Relaxed structures: Fm-3m Co2MnSi(110) on Fm-3m Al(110)

1 cell of Co2MnSi(110) on 2 of Al(110), with [1-10] along [001]; the film is strained by +0.9% and +0.9% in the plane and −1.0% along its normal. The learned potential PET-MAD placed the film on the substrate, for up to three pairs of terminations. DFT then relaxed up to 6 Å on each side of the interface, with the rest of the substrate held and the rest of the film rigid, and the same atoms of each slab alone.

The interface (18 Al, 12 Co, 6 Mn and 6 Si atoms), relaxed in r2SCAN+rVV10:
42
Lattice="0 3.9777 0 -5.6254 0 0 0 0 35.84" pbc="T T F"
Al -2.813 0.001 6.515
Al 0 0.001 6.515
Al -4.22 1.988 7.834
Al -1.407 1.988 7.834
Al -5.624 3.976 9.307
Al -2.812 3.976 9.307
Al -4.218 1.987 10.677
Al -1.405 1.987 10.677
Al -2.813 0 12.117
Al 0 0 12.117
Al -4.218 1.987 13.59
Al -1.41 1.988 13.59
Al -2.815 3.975 14.993
Al -0.002 3.975 14.999
Al -4.226 1.986 16.438
Al -1.407 1.985 16.438
Al -2.817 3.974 17.77
Al -0.004 3.972 17.789
Mn -0.005 1.982 19.604
Co -4.171 3.97 19.729
Co -1.464 3.97 19.729
Si -2.818 1.981 19.876
Co -4.25 1.98 21.688
Co -1.386 1.98 21.688
Mn -2.818 3.969 21.737
Si -0.005 3.969 21.691
Si -2.818 1.981 23.663
Mn -0.005 1.983 23.67
Co -4.234 3.971 23.664
Co -1.402 3.971 23.664
Co -4.224 1.976 25.626
Co -1.412 1.976 25.626
Mn -2.818 3.965 25.626
Si -0.005 3.965 25.626
Si -2.818 1.976 27.576
Mn -0.005 1.976 27.576
Co -4.224 3.965 27.576
Co -1.412 3.965 27.576
Co -4.224 1.976 29.526
Co -1.412 1.976 29.526
Mn -2.818 3.965 29.526
Si -0.005 3.965 29.526

The strained slab of Fm-3m Co2MnSi(110) alone (12 Co, 6 Mn and 6 Si atoms), relaxed in r2SCAN+rVV10:
24
Lattice="0 3.9777 0 -5.6254 0 0 0 0 23.04" pbc="T T F"
Mn -0.01 1.98 6.551
Co -4.151 3.969 6.635
Co -1.495 3.969 6.635
Si -2.823 1.98 6.708
Si -0.01 3.969 8.53
Co -4.243 1.98 8.592
Co -1.403 1.98 8.592
Mn -2.823 3.969 8.596
Si -2.823 1.98 10.533
Mn -0.01 1.98 10.544
Co -4.24 3.969 10.537
Co -1.405 3.969 10.537
Co -4.229 1.98 12.495
Co -1.416 1.98 12.495
Mn -2.823 3.969 12.495
Si -0.01 3.969 12.495
Si -2.823 1.98 14.445
Mn -0.01 1.98 14.445
Co -4.229 3.969 14.445
Co -1.416 3.969 14.445
Co -4.229 1.98 16.395
Co -1.416 1.98 16.395
Mn -2.823 3.969 16.395
Si -0.01 3.969 16.395
